Relaxed structures from a DFT study of the Rh vacancy at the 1/2⟨110⟩ edge dislocation in Rh (Fm-3m)

They can include metastable forms and reference structures, such as a clean host or a free molecule. Learned potentials proposed many of the starting structures, and made any amorphous part.

The defect in the dipole's cell (Rh743), relaxed in PBEsol with the first 502 atoms held:
743
Lattice="41.6992 0 0 0.0692 26.1953 2.3156 0 0 9.2623" pbc="T T T"
Rh 16.78 1.034 0.742
Rh 36.153 1.019 0.745
Rh 14 1.176 0.719
Rh 38.925 1.153 0.724
Rh 0.006 1.285 0.7
Rh 11.214 1.309 0.691
Rh 2.791 1.379 0.671
Rh 5.601 1.407 0.656
Rh 8.422 1.389 0.664
Rh 22.491 7.32 0.716
Rh 25.157 7.276 0.715
Rh 27.825 7.275 0.715
Rh 30.493 7.317 0.715
Rh 19.832 7.403 0.717
Rh 33.156 7.396 0.716
Rh 17.188 7.516 0.725
Rh 35.806 7.503 0.72
Rh 38.43 7.634 0.739
Rh 22.314 0.795 0.788
Rh 19.55 0.901 0.766
Rh 14.578 7.658 0.751
Rh 12.017 7.824 0.811
Rh 41.007 7.792 0.788
Rh 1.848 7.905 0.868
Rh 4.384 7.889 0.949
Rh 9.481 7.899 0.9
Rh 6.939 7.875 0.963
Rh 7.033 3.547 1.344
Rh 12.718 3.399 1.441
Rh 1.308 3.503 1.411
Rh 9.903 3.521 1.391
Rh 4.162 3.551 1.354
Rh 23.738 2.932 1.529
Rh 26.478 2.904 1.532
Rh 29.216 2.93 1.529
Rh 20.998 3.008 1.517
Rh 31.953 3.004 1.519
Rh 18.252 3.119 1.499
Rh 34.696 3.109 1.502
Rh 37.447 3.234 1.481
Rh 15.493 3.253 1.474
Rh 40.213 3.371 1.452
Rh 21.224 9.548 1.485
Rh 18.597 9.649 1.496
Rh 15.987 9.783 1.515
Rh 37.022 9.764 1.509
Rh 13.395 9.936 1.548
Rh 39.62 9.91 1.537
Rh 16.181 16.405 1.539
Rh 0.509 10.043 1.577
Rh 3.093 10.103 1.615
Rh 5.663 10.103 1.632
Rh 8.229 10.099 1.623
Rh 10.809 10.058 1.59
Rh 13.569 16.535 1.557
Rh 0.388 16.619 1.567
Rh 10.941 16.633 1.568
Rh 3.026 16.684 1.574
Rh 5.665 16.708 1.577
Rh 8.304 16.691 1.575
Rh 5.607 5.671 1.94
Rh 2.731 5.662 2.002
Rh 8.459 5.662 1.965
Rh 11.401 5.601 2.108
Rh 16.992 5.339 2.244
Rh 35.967 5.327 2.25
Rh 14.24 5.472 2.208
Rh 38.702 5.452 2.223
Rh 41.498 5.583 2.156
Rh 7.062 25.436 2.25
Rh 22.426 5.138 2.272
Rh 25.132 5.09 2.277
Rh 27.836 5.09 2.277
Rh 30.541 5.136 2.273
Rh 19.714 5.225 2.262
Rh 33.25 5.219 2.264
Rh 19.958 11.789 2.258
Rh 17.351 11.916 2.278
Rh 38.263 12.043 2.299
Rh 14.754 12.065 2.305
Rh 12.157 12.201 2.336
Rh 40.862 12.181 2.328
Rh 17.592 18.531 2.305
Rh 14.976 18.669 2.328
Rh 1.667 18.846 2.336
Rh 12.33 18.779 2.334
Rh 40.704 18.763 2.335
Rh 4.334 18.893 2.336
Rh 7.002 18.897 2.336
Rh 9.669 18.858 2.336
Rh 18.145 25.012 2.33
Rh 37.693 25.135 2.309
Rh 15.367 25.154 2.306
Rh 12.598 25.284 2.283
Rh 40.458 25.262 2.287
Rh 1.52 25.368 2.266
Rh 4.286 25.429 2.251
Rh 9.834 25.385 2.261
Rh 1.765 12.274 2.36
Rh 4.365 12.309 2.383
Rh 6.959 12.308 2.386
Rh 9.555 12.281 2.368
Rh 15.391 1.105 3.046
Rh 37.538 1.086 3.05
Rh 12.607 1.247 3.021
Rh 40.314 1.221 3.028
Rh 1.398 1.339 3
Rh 4.191 1.401 2.976
Rh 7.014 1.404 2.972
Rh 9.82 1.358 2.991
Rh 23.824 7.293 3.031
Rh 26.491 7.27 3.03
Rh 29.16 7.291 3.031
Rh 21.16 7.357 3.032
Rh 31.826 7.352 3.031
Rh 34.484 7.447 3.033
Rh 18.507 7.456 3.035
Rh 15.878 7.583 3.05
Rh 37.122 7.566 3.042
Rh 20.932 0.843 3.093
Rh 18.166 0.966 3.069
Rh 13.291 7.742 3.093
Rh 39.725 7.71 3.074
Rh 0.58 7.864 3.14
Rh 18.713 14.05 3.051
Rh 16.117 14.2 3.079
Rh 13.514 14.338 3.102
Rh 39.507 14.319 3.099
Rh 0.423 14.427 3.116
Rh 10.9 14.44 3.12
Rh 3.044 14.491 3.131
Rh 5.663 14.512 3.139
Rh 8.281 14.496 3.134
Rh 16.527 20.783 3.133
Rh 13.798 20.905 3.111
Rh 0.26 20.987 3.099
Rh 11.084 21.003 3.098
Rh 2.967 21.057 3.092
Rh 5.671 21.086 3.089
Rh 8.376 21.067 3.091
Rh 3.115 7.908 3.229
Rh 10.748 7.88 3.169
Rh 5.66 7.875 3.282
Rh 8.213 7.888 3.255
Rh 2.727 3.541 3.696
Rh 5.598 3.55 3.658
Rh 8.47 3.543 3.677
Rh 11.318 3.47 3.736
Rh 25.108 2.911 3.847
Rh 27.847 2.91 3.847
Rh 22.369 2.965 3.84
Rh 30.584 2.962 3.841
Rh 19.627 3.06 3.824
Rh 33.324 3.054 3.827
Rh 16.875 3.184 3.803
Rh 36.07 3.17 3.808
Rh 14.108 3.325 3.774
Rh 38.828 3.302 3.783
Rh 41.604 3.441 3.75
Rh 22.541 9.511 3.796
Rh 19.909 9.594 3.805
Rh 17.29 9.713 3.82
Rh 35.717 9.698 3.815
Rh 38.323 9.835 3.837
Rh 14.689 9.859 3.846
Rh 17.48 16.331 3.841
Rh 1.567 23.199 3.843
Rh 9.782 23.215 3.841
Rh 4.304 23.256 3.836
Rh 7.043 23.263 3.835
Rh 12.102 10.006 3.884
Rh 40.914 9.983 3.872
Rh 1.802 10.084 3.913
Rh 4.38 10.106 3.942
Rh 6.945 10.101 3.946
Rh 9.517 10.087 3.924
Rh 14.877 16.474 3.865
Rh 12.256 16.589 3.879
Rh 40.77 16.573 3.879
Rh 1.706 16.656 3.886
Rh 4.346 16.701 3.892
Rh 6.985 16.704 3.892
Rh 9.623 16.667 3.887
Rh 18.038 22.864 3.904
Rh 15.274 23.003 3.876
Rh 12.524 23.124 3.856
Rh 40.526 23.104 3.858
Rh 9.921 5.642 4.338
Rh 4.181 5.672 4.271
Rh 7.027 5.668 4.258
Rh 1.252 5.631 4.398
Rh 15.623 5.404 4.545
Rh 12.839 5.542 4.488
Rh 40.089 5.519 4.515
Rh 23.779 5.109 4.591
Rh 26.484 5.084 4.593
Rh 29.188 5.107 4.591
Rh 21.071 5.178 4.583
Rh 31.895 5.173 4.585
Rh 18.355 5.279 4.57
Rh 34.607 5.27 4.573
Rh 37.33 5.388 4.554
Rh 18.653 11.848 4.583
Rh 16.052 11.989 4.606
Rh 13.456 12.138 4.636
Rh 39.562 12.115 4.629
Rh 16.289 18.604 4.635
Rh 13.655 18.728 4.648
Rh 16.755 25.083 4.633
Rh 13.981 25.221 4.61
Rh 39.076 25.2 4.614
Rh 0.14 25.319 4.592
Rh 11.216 25.34 4.587
Rh 2.901 25.405 4.573
Rh 5.673 25.44 4.565
Rh 8.449 25.417 4.569
Rh 0.464 12.235 4.659
Rh 10.856 12.248 4.668
Rh 3.066 12.298 4.689
Rh 5.662 12.311 4.703
Rh 8.256 12.3 4.695
Rh 0.334 18.808 4.651
Rh 11.001 18.823 4.651
Rh 3 18.874 4.652
Rh 5.669 18.9 4.652
Rh 8.336 18.883 4.652
Rh 19.538 24.941 4.658
Rh 0.006 1.285 5.331
Rh 11.214 1.309 5.322
Rh 2.791 1.379 5.302
Rh 5.601 1.407 5.287
Rh 8.422 1.389 5.295
Rh 22.491 7.32 5.347
Rh 25.157 7.276 5.346
Rh 27.825 7.275 5.346
Rh 30.493 7.317 5.347
Rh 19.832 7.403 5.348
Rh 33.156 7.396 5.347
Rh 22.314 0.795 5.419
Rh 19.55 0.901 5.397
Rh 16.78 1.034 5.373
Rh 36.153 1.019 5.376
Rh 14 1.176 5.35
Rh 38.925 1.153 5.355
Rh 17.188 7.516 5.356
Rh 35.806 7.503 5.351
Rh 38.43 7.634 5.37
Rh 14.578 7.658 5.382
Rh 12.017 7.824 5.443
Rh 41.007 7.792 5.419
Rh 17.415 14.124 5.381
Rh 14.817 14.272 5.407
Rh 12.208 14.394 5.427
Rh 40.813 14.378 5.423
Rh 1.733 14.465 5.44
Rh 9.59 14.474 5.443
Rh 15.16 20.847 5.436
Rh 40.603 20.94 5.42
Rh 1.614 21.026 5.41
Rh 9.729 21.04 5.409
Rh 12.44 20.958 5.419
Rh 4.32 21.077 5.406
Rh 7.023 21.083 5.405
Rh 1.848 7.905 5.5
Rh 9.481 7.899 5.531
Rh 4.354 14.506 5.452
Rh 6.972 14.509 5.454
Rh 17.906 20.715 5.468
Rh 4.384 7.889 5.58
Rh 6.939 7.875 5.594
Rh 1.308 3.503 6.042
Rh 7.033 3.547 5.975
Rh 9.903 3.521 6.022
Rh 4.162 3.551 5.985
Rh 20.998 3.008 6.148
Rh 18.252 3.119 6.13
Rh 34.696 3.109 6.133
Rh 37.447 3.234 6.112
Rh 15.493 3.252 6.105
Rh 12.718 3.399 6.072
Rh 40.213 3.371 6.083
Rh 21.224 9.548 6.116
Rh 18.597 9.649 6.127
Rh 15.987 9.783 6.147
Rh 37.022 9.764 6.14
Rh 5.673 23.266 6.15
Rh 23.738 2.932 6.16
Rh 26.478 2.904 6.163
Rh 29.216 2.93 6.161
Rh 31.953 3.004 6.15
Rh 13.395 9.936 6.179
Rh 39.62 9.91 6.169
Rh 0.509 10.043 6.208
Rh 3.093 10.103 6.246
Rh 10.809 10.058 6.221
Rh 16.181 16.405 6.17
Rh 13.569 16.535 6.188
Rh 0.388 16.619 6.198
Rh 10.941 16.633 6.199
Rh 3.026 16.684 6.205
Rh 5.665 16.708 6.208
Rh 8.304 16.691 6.206
Rh 16.654 22.935 6.205
Rh 39.153 23.047 6.183
Rh 13.897 23.066 6.181
Rh 0.198 23.155 6.166
Rh 2.935 23.233 6.154
Rh 8.413 23.245 6.153
Rh 11.152 23.174 6.163
Rh 5.663 10.103 6.263
Rh 8.229 10.099 6.254
Rh 2.731 5.662 6.633
Rh 5.607 5.671 6.571
Rh 8.459 5.662 6.597
Rh 11.401 5.601 6.739
Rh 14.24 5.472 6.839
Rh 41.498 5.583 6.787
Rh 22.426 5.138 6.903
Rh 25.132 5.09 6.908
Rh 27.836 5.09 6.908
Rh 30.541 5.136 6.904
Rh 19.714 5.225 6.893
Rh 33.25 5.219 6.895
Rh 16.992 5.339 6.875
Rh 35.967 5.327 6.881
Rh 38.702 5.452 6.854
Rh 19.958 11.789 6.889
Rh 17.351 11.916 6.909
Rh 38.263 12.043 6.93
Rh 14.754 12.065 6.936
Rh 17.592 18.531 6.936
Rh 37.693 25.135 6.94
Rh 15.367 25.154 6.937
Rh 12.598 25.284 6.914
Rh 40.458 25.262 6.919
Rh 1.52 25.368 6.897
Rh 4.286 25.429 6.883
Rh 7.062 25.436 6.881
Rh 9.834 25.385 6.892
Rh 12.157 12.201 6.967
Rh 40.862 12.181 6.959
Rh 1.765 12.274 6.991
Rh 4.365 12.309 7.014
Rh 6.959 12.308 7.017
Rh 9.555 12.281 6.999
Rh 14.976 18.669 6.959
Rh 1.667 18.846 6.967
Rh 12.33 18.779 6.965
Rh 40.704 18.763 6.967
Rh 4.334 18.893 6.967
Rh 7.002 18.897 6.967
Rh 9.669 18.858 6.967
Rh 18.145 25.012 6.961
Rh 1.398 1.339 7.631
Rh 4.191 1.401 7.607
Rh 7.014 1.404 7.603
Rh 9.82 1.358 7.622
Rh 20.932 0.843 7.724
Rh 18.166 0.966 7.7
Rh 15.391 1.105 7.677
Rh 37.538 1.086 7.681
Rh 12.607 1.247 7.652
Rh 40.314 1.221 7.659
Rh 23.824 7.293 7.662
Rh 26.491 7.27 7.661
Rh 29.16 7.291 7.662
Rh 21.16 7.357 7.663
Rh 31.826 7.352 7.662
Rh 34.484 7.447 7.663
Rh 18.507 7.456 7.666
Rh 15.878 7.583 7.681
Rh 37.122 7.566 7.673
Rh 13.291 7.742 7.723
Rh 39.725 7.71 7.705
Rh 18.713 14.05 7.682
Rh 16.117 14.2 7.711
Rh 13.514 14.338 7.733
Rh 39.507 14.319 7.73
Rh 0.423 14.427 7.747
Rh 13.798 20.905 7.742
Rh 0.26 20.987 7.73
Rh 11.084 21.003 7.729
Rh 2.967 21.057 7.723
Rh 5.671 21.086 7.721
Rh 8.376 21.067 7.722
Rh 0.58 7.864 7.771
Rh 10.748 7.88 7.8
Rh 10.9 14.44 7.751
Rh 3.044 14.491 7.762
Rh 5.663 14.512 7.77
Rh 8.281 14.496 7.765
Rh 16.527 20.783 7.764
Rh 3.115 7.909 7.86
Rh 5.66 7.875 7.913
Rh 8.213 7.888 7.885
Rh 2.727 3.541 8.327
Rh 5.598 3.55 8.288
Rh 8.47 3.543 8.308
Rh 16.874 3.183 8.434
Rh 36.07 3.17 8.439
Rh 14.108 3.325 8.405
Rh 38.828 3.302 8.414
Rh 41.604 3.441 8.381
Rh 11.318 3.469 8.366
Rh 22.541 9.511 8.427
Rh 19.909 9.594 8.436
Rh 35.717 9.698 8.446
Rh 25.108 2.911 8.478
Rh 27.847 2.91 8.478
Rh 22.369 2.965 8.471
Rh 30.584 2.962 8.472
Rh 19.627 3.06 8.455
Rh 33.324 3.054 8.457
Rh 17.29 9.713 8.451
Rh 38.323 9.835 8.468
Rh 14.689 9.859 8.477
Rh 12.102 10.006 8.515
Rh 40.914 9.983 8.503
Rh 1.802 10.084 8.544
Rh 17.48 16.331 8.471
Rh 14.877 16.474 8.496
Rh 12.256 16.589 8.51
Rh 40.77 16.573 8.51
Rh 1.706 16.656 8.517
Rh 4.346 16.701 8.523
Rh 6.985 16.704 8.523
Rh 9.623 16.667 8.518
Rh 18.038 22.864 8.535
Rh 15.274 23.003 8.507
Rh 12.524 23.124 8.487
Rh 40.526 23.104 8.489
Rh 1.567 23.199 8.474
Rh 9.782 23.215 8.472
Rh 4.304 23.256 8.467
Rh 7.043 23.263 8.466
Rh 4.38 10.106 8.573
Rh 6.945 10.101 8.577
Rh 9.517 10.087 8.555
Rh 4.181 5.672 8.902
Rh 7.027 5.668 8.889
Rh 1.251 5.631 9.029
Rh 9.921 5.642 8.969
Rh 12.839 5.542 9.119
Rh 40.089 5.519 9.145
Rh 23.779 5.109 9.221
Rh 26.484 5.084 9.224
Rh 29.188 5.107 9.222
Rh 21.071 5.178 9.214
Rh 31.895 5.173 9.216
Rh 18.355 5.279 9.201
Rh 34.607 5.27 9.204
Rh 15.623 5.404 9.176
Rh 37.33 5.388 9.185
Rh 18.653 11.848 9.214
Rh 16.052 11.989 9.237
Rh 13.981 25.221 9.241
Rh 39.076 25.2 9.245
Rh 0.14 25.319 9.223
Rh 11.216 25.34 9.218
Rh 2.901 25.405 9.204
Rh 5.673 25.44 9.196
Rh 8.449 25.417 9.2
Rh 13.456 12.138 9.266
Rh 39.562 12.115 9.259
Rh 0.464 12.235 9.29
Rh 10.856 12.248 9.299
Rh 3.066 12.298 9.32
Rh 5.662 12.311 9.334
Rh 8.256 12.3 9.326
Rh 16.289 18.604 9.266
Rh 13.655 18.728 9.279
Rh 0.334 18.808 9.282
Rh 11.001 18.823 9.282
Rh 3 18.874 9.282
Rh 5.669 18.9 9.283
Rh 8.336 18.883 9.282
Rh 19.538 24.941 9.289
Rh 16.755 25.083 9.264
Rh 17.415 14.124 10.012
Rh 14.817 14.272 10.038
Rh 1.614 21.026 10.041
Rh 9.729 21.04 10.04
Rh 12.44 20.958 10.05
Rh 4.32 21.078 10.036
Rh 7.023 21.083 10.036
Rh 12.208 14.394 10.057
Rh 40.813 14.378 10.054
Rh 1.733 14.465 10.071
Rh 4.354 14.506 10.083
Rh 6.972 14.509 10.085
Rh 9.59 14.474 10.074
Rh 17.906 20.715 10.099
Rh 15.16 20.847 10.066
Rh 40.603 20.94 10.051
Rh 16.654 22.935 10.836
Rh 39.153 23.047 10.813
Rh 13.897 23.066 10.812
Rh 0.198 23.155 10.796
Rh 2.935 23.233 10.785
Rh 8.413 23.245 10.784
Rh 11.152 23.174 10.794
Rh 5.673 23.266 10.781
Rh 25.093 0.728 0.795
Rh 27.864 0.731 0.797
Rh 30.628 0.79 0.783
Rh 33.385 0.891 0.762
Rh 23.956 16.079 1.426
Rh 29.081 16.072 1.431
Rh 23.859 9.485 1.477
Rh 26.498 9.461 1.474
Rh 29.138 9.479 1.478
Rh 31.777 9.54 1.485
Rh 34.408 9.639 1.494
Rh 21.37 16.126 1.465
Rh 31.647 16.116 1.48
Rh 18.78 16.255 1.506
Rh 34.233 16.256 1.523
Rh 36.833 16.395 1.549
Rh 39.452 16.52 1.56
Rh 27.844 18.302 2.01
Rh 25.265 18.295 2.078
Rh 22.576 11.706 2.241
Rh 25.194 11.664 2.229
Rh 27.812 11.658 2.23
Rh 30.433 11.692 2.246
Rh 30.32 18.202 2.241
Rh 22.711 18.272 2.157
Rh 20.169 18.367 2.246
Rh 33.052 11.78 2.262
Rh 35.661 11.905 2.28
Rh 32.832 18.37 2.3
Rh 35.414 18.525 2.329
Rh 38.045 18.653 2.335
Rh 32.133 24.861 2.343
Rh 34.92 25.001 2.327
Rh 26.557 24.742 2.381
Rh 23.727 24.783 2.378
Rh 29.356 24.772 2.374
Rh 20.934 24.875 2.353
Rh 21.313 13.934 3.017
Rh 23.914 13.876 2.988
Rh 26.507 13.858 2.979
Rh 29.101 13.861 2.997
Rh 31.702 13.921 3.03
Rh 26.476 0.726 3.114
Rh 23.703 0.755 3.108
Rh 29.247 0.754 3.108
Rh 32.008 0.839 3.09
Rh 34.769 0.955 3.069
Rh 34.301 14.046 3.06
Rh 36.9 14.187 3.082
Rh 36.524 20.769 3.129
Rh 39.245 20.886 3.111
Rh 19.302 20.646 3.178
Rh 33.766 20.638 3.163
Rh 22.199 20.537 3.312
Rh 30.888 20.514 3.274
Rh 25.112 20.502 3.402
Rh 28.003 20.475 3.385
Rh 25.232 16.07 3.734
Rh 27.791 16.061 3.739
Rh 25.178 9.468 3.791
Rh 27.818 9.466 3.791
Rh 30.458 9.505 3.797
Rh 33.094 9.587 3.805
Rh 22.658 16.089 3.759
Rh 30.362 16.062 3.79
Rh 20.071 16.181 3.802
Rh 32.943 16.179 3.826
Rh 35.533 16.325 3.855
Rh 38.143 16.459 3.871
Rh 20.826 22.718 3.936
Rh 32.243 22.712 3.925
Rh 35.021 22.856 3.899
Rh 37.78 22.986 3.877
Rh 23.667 22.626 3.989
Rh 26.565 22.601 4.002
Rh 29.421 22.611 3.979
Rh 23.97 18.28 4.42
Rh 26.525 18.304 4.366
Rh 26.502 11.656 4.543
Rh 29.122 11.677 4.55
Rh 29.048 18.231 4.467
Rh 21.434 18.301 4.52
Rh 21.267 11.742 4.565
Rh 23.885 11.68 4.55
Rh 31.744 11.732 4.57
Rh 34.357 11.841 4.587
Rh 36.961 11.975 4.606
Rh 31.56 18.296 4.59
Rh 18.886 18.45 4.596
Rh 34.119 18.452 4.631
Rh 36.728 18.592 4.649
Rh 36.309 25.07 4.633
Rh 39.371 18.711 4.653
Rh 22.329 24.822 4.682
Rh 25.139 24.757 4.698
Rh 27.956 24.755 4.701
Rh 30.75 24.818 4.675
Rh 33.529 24.934 4.65
Rh 22.614 13.899 5.318
Rh 25.211 13.866 5.297
Rh 27.801 13.855 5.302
Rh 30.401 13.882 5.334
Rh 25.089 0.734 5.429
Rh 27.864 0.733 5.428
Rh 30.628 0.792 5.415
Rh 33.388 0.895 5.395
Rh 20.012 13.986 5.35
Rh 33.001 13.984 5.362
Rh 35.599 14.12 5.388
Rh 38.202 14.257 5.407
Rh 37.886 20.83 5.436
Rh 20.726 20.583 5.546
Rh 32.368 20.58 5.517
Rh 35.153 20.708 5.46
Rh 23.684 20.51 5.698
Rh 26.548 20.495 5.722
Rh 29.421 20.483 5.675
Rh 23.861 9.488 6.109
Rh 26.497 9.464 6.106
Rh 29.138 9.48 6.108
Rh 31.778 9.542 6.117
Rh 34.407 9.642 6.125
Rh 21.366 16.126 6.096
Rh 23.948 16.077 6.061
Rh 26.51 16.067 6.055
Rh 29.071 16.054 6.082
Rh 31.644 16.124 6.131
Rh 18.778 16.255 6.139
Rh 34.228 16.258 6.163
Rh 36.832 16.395 6.181
Rh 39.451 16.52 6.193
Rh 19.428 22.791 6.234
Rh 33.636 22.789 6.229
Rh 36.403 22.923 6.203
Rh 25.115 22.617 6.323
Rh 27.986 22.602 6.321
Rh 22.238 22.657 6.276
Rh 30.841 22.651 6.263
Rh 25.247 18.301 6.7
Rh 27.783 18.274 6.722
Rh 22.704 18.276 6.787
Rh 22.578 11.708 6.873
Rh 25.199 11.676 6.864
Rh 27.813 11.658 6.862
Rh 30.432 11.691 6.877
Rh 33.048 11.792 6.896
Rh 35.659 11.909 6.912
Rh 30.251 18.237 6.9
Rh 20.166 18.368 6.878
Rh 32.804 18.383 6.928
Rh 35.405 18.526 6.956
Rh 38.04 18.654 6.969
Rh 23.728 24.783 7.009
Rh 26.55 24.755 7.019
Rh 29.36 24.777 7.004
Rh 20.934 24.876 6.984
Rh 32.14 24.872 6.98
Rh 34.922 25.004 6.958
Rh 21.314 13.936 7.649
Rh 23.916 13.882 7.622
Rh 26.511 13.869 7.616
Rh 29.1 13.861 7.631
Rh 26.479 0.723 7.745
Rh 23.704 0.755 7.74
Rh 29.247 0.754 7.739
Rh 32.006 0.837 7.721
Rh 34.77 0.955 7.701
Rh 31.699 13.929 7.663
Rh 34.299 14.052 7.693
Rh 36.899 14.189 7.714
Rh 39.246 20.885 7.743
Rh 19.302 20.646 7.81
Rh 33.768 20.642 7.796
Rh 36.521 20.769 7.762
Rh 22.202 20.54 7.943
Rh 30.927 20.516 7.884
Rh 25.142 20.499 8.038
Rh 27.992 20.456 8.047
Rh 25.179 9.47 8.421
Rh 27.818 9.466 8.422
Rh 30.458 9.504 8.428
Rh 33.094 9.587 8.435
Rh 22.665 16.094 8.392
Rh 25.247 16.085 8.366
Rh 27.822 16.093 8.383
Rh 30.341 16.073 8.425
Rh 20.077 16.185 8.434
Rh 32.925 16.196 8.458
Rh 35.524 16.329 8.486
Rh 38.137 16.462 8.503
Rh 35.019 22.857 8.531
Rh 37.78 22.986 8.508
Rh 23.674 22.623 8.618
Rh 26.562 22.608 8.645
Rh 29.431 22.591 8.604
Rh 20.826 22.718 8.567
Rh 32.244 22.72 8.564
Rh 26.623 18.302 9.017
Rh 21.459 18.304 9.149
Rh 24.011 18.285 9.052
Rh 21.267 11.742 9.196
Rh 23.886 11.682 9.182
Rh 26.504 11.658 9.176
Rh 29.122 11.674 9.185
Rh 31.744 11.731 9.202
Rh 34.359 11.839 9.218
Rh 36.962 11.974 9.236
Rh 31.416 18.314 9.21
Rh 18.893 18.452 9.227
Rh 34.062 18.46 9.259
Rh 36.696 18.593 9.281
Rh 39.363 18.71 9.283
Rh 22.33 24.82 9.313
Rh 25.14 24.757 9.331
Rh 27.965 24.752 9.327
Rh 30.747 24.814 9.308
Rh 33.533 24.937 9.285
Rh 36.309 25.07 9.265
Rh 22.616 13.901 9.949
Rh 25.215 13.869 9.928
Rh 27.805 13.861 9.933
Rh 30.4 13.882 9.96
Rh 20.014 13.987 9.981
Rh 33.001 13.981 9.99
Rh 35.599 14.119 10.018
Rh 38.201 14.256 10.038
Rh 35.145 20.704 10.091
Rh 37.884 20.827 10.065
Rh 29.486 20.362 10.214
Rh 20.726 20.582 10.176
Rh 32.354 20.566 10.151
Rh 23.676 20.51 10.324
Rh 26.544 20.488 10.356
Rh 26.53 16.079 10.675
Rh 36.402 22.921 10.834
Rh 28.025 22.575 10.933
Rh 30.819 22.627 10.897
Rh 22.238 22.658 10.906
Rh 19.429 22.79 10.865
Rh 33.634 22.783 10.86
Rh 25.109 22.613 10.955
